Relaxed structures: amorphous Sn47In40Ga13 oxide

A learned potential made each cell by melting and quenching, and DFT then relaxed it at 0 K.

A cell of the glass, with its volume free (Ga5In15O64Sn17), relaxed in r2SCAN+rVV10:
101
Lattice="10.953 0 0 0 10.953 0 0 0 10.953" pbc="T T T"
O 3.36 10.523 0.048
Sn 10.27 6.386 0.068
In 0.116 2.788 0.223
O 7.304 9.282 0.33
Sn 5.389 9.819 0.442
In 1.075 9.972 0.393
O 8.365 6.25 0.692
O 10.035 9.509 0.724
O 1.39 1.112 0.765
Sn 3.477 1.425 0.932
O 5.467 0.796 1.109
O 7.589 3.385 1.294
O 1.896 8.349 1.398
O 8.528 0.456 1.731
O 0.208 5.808 1.779
In 7.475 7.716 1.864
O 3.762 5.437 1.967
O 2.915 2.79 2.292
O 10.821 2.993 2.337
O 5.067 9.018 2.284
In 6.935 1.612 2.412
In 2.018 6.511 2.473
Ga 7.282 4.553 2.65
O 3.045 0.355 2.753
In 3.075 9.261 2.807
Sn 9.457 9.946 2.78
O 9.477 7.862 2.865
In 1.166 1.586 3.04
O 6.679 6.216 3.074
Ga 10.711 4.652 3.2
O 7.481 9.337 3.235
O 0.376 10.615 3.173
O 5.859 3.407 3.275
Sn 3.877 4.033 3.508
O 8.871 4.563 3.66
O 1.903 4.775 3.913
O 5.601 0.602 4.022
O 2.293 7.861 4.091
O 7.959 1.778 4.378
Sn 5.916 9.591 4.405
Ga 3.628 0.788 4.501
O 10.868 6.228 4.574
O 9.626 9.66 4.841
Sn 9.529 7.657 4.891
O 5.08 7.807 4.884
O 3.956 2.51 5.015
O 3.837 9.976 5.043
O 4.487 5.055 5.091
O 1.768 1.017 5.158
Sn 8.946 3.249 5.215
O 10.898 3.55 5.172
In 6.264 6.12 5.168
In 6.029 2.217 5.433
In 0.485 10.304 5.525
O 7.158 4.086 5.812
Sn 1.107 5.165 5.79
Sn 3.299 8.13 5.849
O 8.123 6.677 5.885
O 7.035 9.423 6.053
O 2.644 6.338 6.479
O 1.529 8.847 6.665
O 9.913 8.169 6.944
O 2.19 3.84 7.049
O 6.176 0.959 7.14
Sn 3.987 4.866 7.074
O 10.889 0.523 7.168
In 1.685 1.772 7.235
O 8.762 2.68 7.174
O 5.568 6.134 7.267
O 5.246 3.377 7.472
O 0.199 5.848 7.494
Ga 7.198 3.799 7.714
O 4.139 8.545 7.694
Sn 6.784 10.13 7.841
Sn 8.432 7.115 7.885
O 3.255 0.773 8.187
Sn 0.523 7.842 8.275
Sn 9.652 1.438 8.452
O 7.966 5.307 8.498
O 6.881 8.171 8.584
O 0.395 2.622 8.739
In 5.231 1.804 8.896
O 8.398 10.742 8.901
In 1.089 4.674 9.006
O 3.518 5.592 8.962
Sn 5.17 6.998 9.037
Sn 3.396 9.88 9.006
O 7.128 2.819 9.318
O 1.418 9.423 9.307
O 9.682 7.6 9.422
O 5.455 10.608 9.364
O 1.047 6.684 9.942
O 4.408 8.355 10.292
O 9.761 1.243 10.428
O 9.988 4.481 10.358
O 4.219 2.665 10.503
In 7.674 4.508 10.507
O 5.757 5.63 10.451
O 1.832 4.018 10.794
In 3.831 4.709 10.921
Ga 8.711 10.625 10.893

A cell of the glass, with its volume free (Ga5In15O66Sn18), relaxed in r2SCAN+rVV10:
104
Lattice="11.0311 0 0 0 11.0311 0 0 0 11.0311" pbc="T T T"
O 10.65 10.235 0.102
O 9.331 7.807 0.339
O 4.311 7.882 0.386
O 5.674 5.07 0.564
O 0.859 6.625 0.624
Sn 1.616 3.217 1.104
O 7.687 3.188 1.148
Sn 3.947 6.137 1.245
Sn 8.992 9.587 1.183
In 6.448 1.504 1.299
Sn 10.075 6.103 1.311
O 4.594 0.616 1.497
Sn 1.016 10.62 1.523
O 0.681 1.546 1.573
O 7.345 10.626 1.706
O 10.922 4.198 1.795
O 3.088 4.311 1.877
In 9.613 2.583 1.968
Sn 6.739 4.587 2.244
O 8.352 5.77 2.329
O 10.282 10.45 2.638
O 3.124 7.065 2.809
O 5.597 2.85 2.925
O 8.4 8.482 2.863
O 2.188 10.177 3.048
O 5.154 9.188 3.099
O 8.262 1.517 3.218
O 5.131 5.511 3.186
O 10.591 6.556 3.304
In 4.064 0.088 3.38
O 2.732 2.069 3.465
Sn 6.978 9.8 3.569
Sn 3.834 3.769 3.696
O 10.638 2.493 3.987
O 7.614 4.079 4.037
In 1.556 6.697 4.093
Ga 9.72 8.408 4.216
Sn 9.765 0.675 4.33
In 4.887 7.462 4.272
In 9.183 5.329 4.377
O 6.148 0.473 4.495
O 2.207 4.649 4.528
O 0.467 8.577 4.543
Ga 1.297 2.065 4.649
Sn 6.805 2.382 4.688
O 8.789 10.045 4.903
O 0.542 0.362 5.16
O 3.145 8.16 5.228
Sn 1.835 9.847 5.191
O 3.379 0.079 5.364
O 4.714 3.118 5.441
O 6.526 8.909 5.36
O 9.036 7.197 5.515
O 6.184 6.375 5.718
O 8.585 1.448 5.853
O 9.829 4.509 6.203
O 1.171 6.566 6.231
O 1.725 2.464 6.401
O 7 3.307 6.515
Ga 7.371 7.585 6.493
In 7.295 10.682 6.5
In 1.949 4.528 6.674
In 5.464 4.738 6.794
In 3.808 1.488 6.866
O 3.62 5.731 6.86
Sn 8.865 2.986 7.193
In 10.333 6.465 7.206
Sn 2.938 7.571 7.176
O 1.827 9.306 7.193
O 5.708 0.738 7.333
O 7.732 9.026 7.699
O 4.725 8.154 7.894
O 8.388 6.559 8.085
O 3.311 3.264 8.16
O 0.581 5.171 8.301
O 8.104 0.914 8.396
O 10.465 2.458 8.407
O 2.957 0.543 8.624
O 0.279 0.115 8.69
O 10.573 8.217 8.7
In 1.529 2.099 8.75
O 5.652 4.898 8.826
O 8.318 3.705 8.951
Ga 6.356 0.709 9.055
O 2.174 7.607 9.135
Sn 1.186 9.438 9.143
Sn 8.658 8.225 9.355
Sn 9.641 0.52 9.636
In 7.367 5.356 9.821
Sn 5.199 8.32 9.766
Ga 9.932 3.595 9.939
In 4.408 3.68 9.945
Sn 1.39 5.869 9.947
O 5.476 10.29 9.908
O 6.944 7.456 10.139
O 8.343 10.069 10.244
O 5.676 1.911 10.288
O 0.805 3.764 10.336
O 3.2 5.343 10.516
In 3.799 0.405 10.606
O 9.364 5.251 10.65
O 2.889 2.327 10.817
O 9.609 1.989 10.938
O 2.167 10.085 10.905

A cell of the glass, with its volume free (Ga5In15O64Sn17), relaxed in r2SCAN+rVV10:
101
Lattice="10.8236 0 0 0 10.8236 0 0 0 10.8236" pbc="T T T"
Sn 4.489 2.318 0.054
O 8.755 3.106 0.148
O 2.985 9.552 0.216
O 2.746 1.425 0.302
In 10.066 1.422 0.291
In 5.719 5.296 0.495
O 7.779 6.043 0.53
Ga 1.916 5.069 0.638
O 5.322 7.289 1.036
O 6.099 9.802 1.003
O 3.565 4.136 1.122
Sn 9.361 4.799 1.052
O 0.433 3.986 1.369
O 0.564 9.029 1.415
Sn 7.171 8.038 1.611
In 2.267 10.675 1.847
O 5.261 1.661 1.874
O 0.293 0.939 2.001
O 2.108 6.011 2.325
O 10.124 6.554 2.379
O 8.387 1.323 2.458
Sn 6.564 0.176 2.551
O 5.582 5.037 2.604
O 8.604 4.281 2.83
Sn 1.08 7.695 2.829
O 7.98 9.519 2.797
In 0.872 2.775 3.043
O 2.781 8.853 2.969
Sn 3.604 4.961 3.131
O 7.376 6.949 3.284
O 2.56 1.354 3.409
In 9.711 10.702 3.385
Ga 7.998 2.759 3.622
O 5.105 10.286 3.834
In 4.507 1.884 3.956
Sn 9.098 6.036 4.04
O 0.125 9.196 3.982
O 4.199 6.747 4.125
O 6.554 1.649 4.24
O 2.083 4.04 4.209
Sn 5.979 5.946 4.485
O 4.683 3.939 4.616
Sn 4.006 8.761 4.6
O 0.019 1.62 4.651
O 1.184 6.999 4.843
O 10.293 4.716 4.91
O 7.646 5.124 5.095
O 8.507 10.624 5.227
O 8.455 2.689 5.434
In 1.886 0.971 5.513
O 9.165 7.606 5.491
O 2.612 9.933 5.462
O 6.219 7.849 5.629
Ga 0.078 8.305 5.601
Sn 1.174 5.155 5.779
O 3.836 1.755 6.046
Sn 7.727 9.018 6.046
Ga 7.356 1.228 6.068
Sn 10.086 2.25 6.522
O 5.595 5.385 6.631
O 3.835 8.078 6.557
O 6.189 10.7 6.706
In 4.27 3.747 6.775
O 2.915 5.27 6.766
O 0.818 3.445 6.933
In 7.494 4.582 7.052
O 0.59 9.136 7.082
O 0.644 0.899 7.233
Ga 2.513 9.248 7.236
O 6.329 2.604 7.303
O 8.721 1.104 7.514
O 0.449 5.956 7.609
In 5.47 7.226 7.667
Sn 4.84 0.947 7.764
O 9.052 3.675 8.018
O 8.202 9.066 7.993
O 3.17 10.767 8.128
O 7.482 6.334 8.284
In 9.988 10.275 8.316
In 2.434 6.187 8.585
O 3.776 2.525 8.691
Sn 0.065 4.284 8.767
O 2.501 8.266 8.831
In 1.9 1.36 9.11
O 5.429 8.804 9.091
In 7.634 2.333 9.317
O 10.372 8.239 9.317
O 4.486 6.277 9.406
O 0.153 2.422 9.504
Sn 8.79 7.095 9.536
O 5.794 0.972 9.597
O 1.865 4.488 9.674
In 6.957 9.995 9.829
O 0.563 10.651 9.899
O 8.565 0.492 10.017
O 10.067 5.591 10.131
O 5.986 3.533 10.322
Sn 4.112 8.058 10.443
Sn 1.153 8.725 10.367
O 2.143 6.897 10.796
O 8.142 8.51 10.765

A cell of the glass, with its volume free (Ga4In14O61Sn17), relaxed in r2SCAN+rVV10:
96
Lattice="10.7036 0 0 0 10.7036 0 0 0 10.7036" pbc="T T T"
O 7.425 0.398 0.132
Ga 7.792 4.883 0.142
In 8.782 9.544 0.115
O 8.312 3.003 0.173
In 1.557 9.799 0.436
O 5.882 3.974 0.64
O 2.819 8.145 0.628
In 10.416 3.299 0.753
Sn 3.842 1.294 1.078
O 10.392 10.124 1.24
Sn 7.206 1.943 1.437
O 10.69 7.204 1.356
O 4.174 6.035 1.525
O 7.574 5.899 1.69
In 2.046 6.349 1.7
O 3.145 3.062 1.777
In 5.857 7.428 1.838
Ga 4.527 4.306 1.966
O 0.708 4.624 1.996
O 7.754 8.687 1.984
O 2.778 10.649 2.024
O 5.535 1.238 2.222
Sn 9.032 7.173 2.437
O 0.003 1.995 2.505
O 8.289 0.759 2.816
O 5.106 9.151 2.76
O 7.816 3.352 2.944
In 10.37 10.464 3.241
Sn 1.307 3.289 3.332
O 2.219 7.606 3.361
In 6.722 10.139 3.516
In 3.195 9.428 3.649
O 5.135 4.015 3.708
O 5.997 6.67 3.755
O 9.844 8.417 3.832
O 2.388 4.96 3.951
Sn 6.957 4.878 4.058
O 8.625 6.054 4.143
O 1.465 10.429 4.257
Sn 8.724 2.188 4.378
O 2.469 2.448 4.73
O 10.432 3.412 4.764
O 7.039 0.896 5.122
Sn 2.01 6.691 5.107
O 9.767 0.673 5.193
Sn 3.712 4.095 5.269
O 7.376 8.663 5.283
O 4.519 9.16 5.376
O 0.11 6.156 5.549
Sn 9.229 7.48 5.541
O 7.59 3.424 5.6
Sn 5.6 7.405 5.586
O 3.902 6.185 5.69
In 1.217 1.018 5.763
O 6.336 5.519 5.967
O 2.069 8.437 6.028
Ga 0.159 4.332 6.344
Ga 6.203 1.968 6.533
O 4.612 2.909 6.47
O 2.022 4.731 6.649
In 8.175 10.262 6.56
O 9.852 9.01 6.688
O 0.574 2.348 7.227
O 8.31 6.728 7.227
O 5.386 0.386 7.276
Sn 7.568 4.776 7.332
Sn 3.961 9.566 7.282
O 2.23 0.021 7.435
O 9.443 4.176 7.57
O 5.589 7.919 7.552
O 7.903 1.288 7.674
In 0.919 8.604 7.71
O 6.469 3.269 8.174
O 0.507 6.453 8.154
O 2.887 7.703 8.303
In 9.433 2.311 8.502
Sn 2.38 5.547 8.5
O 7.7 9.509 8.649
In 1.971 1.814 8.737
Sn 7.208 7.564 8.795
O 3.028 3.572 9
In 6.155 0.242 9.203
O 7.054 5.521 9.209
O 4.327 5.724 9.162
O 4.404 9.662 9.275
Sn 5.008 3.784 9.453
O 0.31 8.843 9.668
O 0.152 2.042 9.896
Sn 4.091 7.728 9.889
O 5.019 1.825 10.147
Sn 10.564 6.737 10.058
O 8.691 7.545 10.192
O 2.521 0.754 10.352
O 9.629 5.001 10.412
O 1.674 5.776 10.369
O 5.975 7.781 10.472

A cell of the glass, with its volume free (Ga5In15O64Sn17), relaxed in r2SCAN+rVV10:
101
Lattice="10.8613 0 0 0 10.8613 0 0 0 10.8613" pbc="T T T"
O 5.754 4.949 0.02
Sn 9.534 8.952 0.009
O 3.047 3.522 0.145
O 8.49 5.281 0.062
O 3.147 6.429 0.122
In 6.972 6.672 0.111
Ga 10.284 5.693 0.341
O 7.864 10.661 0.425
O 5.695 2.006 0.465
O 8.189 2.719 0.661
Sn 4 8.169 0.937
In 1.592 10.245 0.894
O 0.785 4.65 1.118
Sn 9.213 1.069 1.327
O 10.39 10.181 1.332
O 8.177 8.158 1.494
In 6.609 3.746 1.654
O 0.022 2.037 1.795
In 3.172 5.016 1.757
O 4.889 9.812 1.801
O 2.301 8.605 1.946
O 10.045 6.249 2.19
In 6.884 9.659 2.34
O 2.271 0.622 2.447
O 7.184 5.77 2.591
O 4.453 6.977 2.552
O 4.983 4.38 2.821
O 8.176 0.353 3.027
O 2.538 3.329 2.954
Ga 0.394 5.101 2.952
O 1.97 5.927 3.195
Sn 8.64 7.086 3.286
In 3.985 0.025 3.433
O 5.142 1.823 3.406
O 7.776 2.946 3.434
Sn 1.173 1.957 3.488
In 2.767 7.695 3.794
O 0.04 3.667 4.018
Sn 5.684 6.098 4.011
Ga 6.832 1.337 4.09
O 6.914 7.908 4.054
O 9.922 8.517 4.199
O 5.948 10.461 4.22
Sn 4.01 3.216 4.311
O 10.398 1.235 4.507
O 2.695 9.643 4.561
Sn 9.214 2.91 4.825
O 9.557 5.954 4.796
O 2.579 1.719 5.045
O 4.22 5.055 5.074
O 4.47 7.442 5.275
In 9.747 10.332 5.305
O 6.894 5.118 5.593
O 1.778 7.038 5.624
In 5.841 9.026 5.702
O 7.615 1.885 5.775
Sn 10.676 7.434 5.813
O 4.764 2.558 6.145
O 7.875 10.083 6.266
O 2.273 4.104 6.442
O 0.406 9.269 6.454
Sn 2.471 9.561 6.514
O 9.566 3.747 6.597
Sn 3.264 6.035 6.643
O 8.635 7.606 6.582
Sn 8.572 5.568 6.651
O 4.383 10.157 6.833
Sn 2.903 2.238 7.084
O 9.844 0.773 7.212
In 5.991 3.869 7.181
Ga 7.999 0.953 7.379
O 10.473 6.185 7.398
O 2.041 0.361 7.56
O 6.077 8.176 7.64
In 0.585 4.396 7.695
O 4.802 5.48 7.821
O 2.943 8.044 7.798
Sn 7.891 8.818 7.948
O 7.62 4.807 8.275
O 1.239 2.538 8.411
O 2.173 5.653 8.547
Sn 0.323 0.681 8.686
O 4.113 2.797 8.671
O 7.511 10.602 8.731
O 7.332 2.22 8.766
In 4.619 9.197 8.793
In 1.742 7.474 9.537
O 0.036 9.719 9.492
O 10.451 4.31 9.645
O 4.977 0.184 9.685
Sn 8.543 3.601 9.708
In 3.999 4.937 9.651
O 8.331 7.93 9.656
Ga 6.707 0.812 10.135
O 10.048 1.633 10.115
O 2.903 9.124 10.284
Sn 3.934 1.755 10.409
O 2.014 1.023 10.463
O 5.523 8.071 10.495
O 0.002 7.367 10.664
In 0.898 2.899 10.837

A cell of the glass, with its volume free (Ga5In15O66Sn18), relaxed in r2SCAN+rVV10:
104
Lattice="10.9594 0 0 0 10.9594 0 0 0 10.9594" pbc="T T T"
O 4.946 2.485 0.379
O 5.046 8.84 0.358
O 9.493 5.539 0.484
O 8.713 10.642 0.511
In 10.426 3.56 0.601
O 0.7 10.197 0.806
O 6.479 4.594 1.185
O 1.272 4.486 1.309
O 3.632 10.949 1.296
O 7.656 1.756 1.404
O 3.939 5.768 1.442
Ga 2.008 6.28 1.507
Sn 1.688 0.964 1.564
O 10.656 1.665 1.595
O 0.137 7.252 1.743
O 2.614 8.251 1.738
O 8.215 7.966 1.806
Sn 6.059 2.708 2.021
Sn 4.311 9.275 2.182
Sn 8.935 0.506 2.423
Sn 9.346 6.32 2.366
Sn 0.777 8.983 2.479
O 2.564 2.413 2.613
Sn 5.575 5.822 2.724
O 10.002 4.427 2.922
O 5.667 7.925 2.852
O 1.615 10.731 3.14
O 5.429 1.217 3.234
Sn 1.281 3.892 3.24
O 10.001 9.881 3.163
O 5.219 3.914 3.386
Ga 7.361 8.49 3.377
O 7.382 10.339 3.368
O 7.5 6.031 3.482
O 1.609 5.851 3.631
O 8.466 1.671 4.019
O 3.923 9.622 4.116
O 9.807 7.086 4.228
In 4.01 2.283 4.284
O 0.296 2.539 4.326
O 4.576 6.28 4.442
O 1.388 8.468 4.385
In 9.406 3.382 4.702
Ga 2.185 10.268 4.825
In 6.707 0.856 4.906
O 2.611 3.7 4.87
In 9.699 9.467 5.182
Sn 0.601 6.754 5.253
O 7.781 8.335 5.266
Ga 3.592 5.102 5.373
In 3.944 8.016 5.421
O 2.967 0.951 5.554
In 8.189 6.164 5.564
O 7.794 4.053 5.745
O 0.402 10.771 5.738
O 5.55 2.44 5.876
O 10.401 5.158 5.954
In 1.101 1.899 6.092
O 2.474 6.471 6.213
O 8.38 10.855 6.311
O 5.49 10.785 6.393
O 10.658 8.145 6.546
O 2.796 9.482 6.576
O 10.087 2.54 6.878
O 5.344 7.983 6.853
In 6.892 9.408 6.946
O 4.368 4.773 7.032
Sn 6.32 3.731 7.21
O 6.979 5.805 7.244
Sn 3.775 0.194 7.378
O 1.658 3.625 7.369
Ga 8.903 1.264 7.476
In 0.898 9.647 7.456
O 1.674 0.826 7.908
Sn 10.646 4.337 7.872
Sn 2.758 5.501 8.14
O 7.418 2.1 8.175
O 0.848 6.006 8.289
Sn 5.912 6.929 8.473
O 4.083 1.763 8.643
O 9.316 5.472 8.8
O 6.999 8.635 8.799
O 9.419 0.41 9.086
Sn 2.09 2.504 9.076
O 3.973 6.844 9.055
O 6.04 4.326 9.158
O 3.723 10.132 9.214
O 0.857 9.056 9.369
O 0.275 3.267 9.578
O 3.01 4.219 9.655
In 10.737 6.772 9.982
O 6.287 0.141 10.229
In 7.817 4.95 10.215
O 9.329 8.276 10.22
Sn 7.835 1.327 10.27
In 3.086 8.406 10.296
Sn 10.284 9.983 10.341
O 8.709 3.073 10.42
O 6.542 6.613 10.379
Sn 4.37 0.697 10.479
O 2.331 1.421 10.696
O 1.795 6.791 10.654
In 4.685 4.588 10.791
In 7.223 8.599 10.919
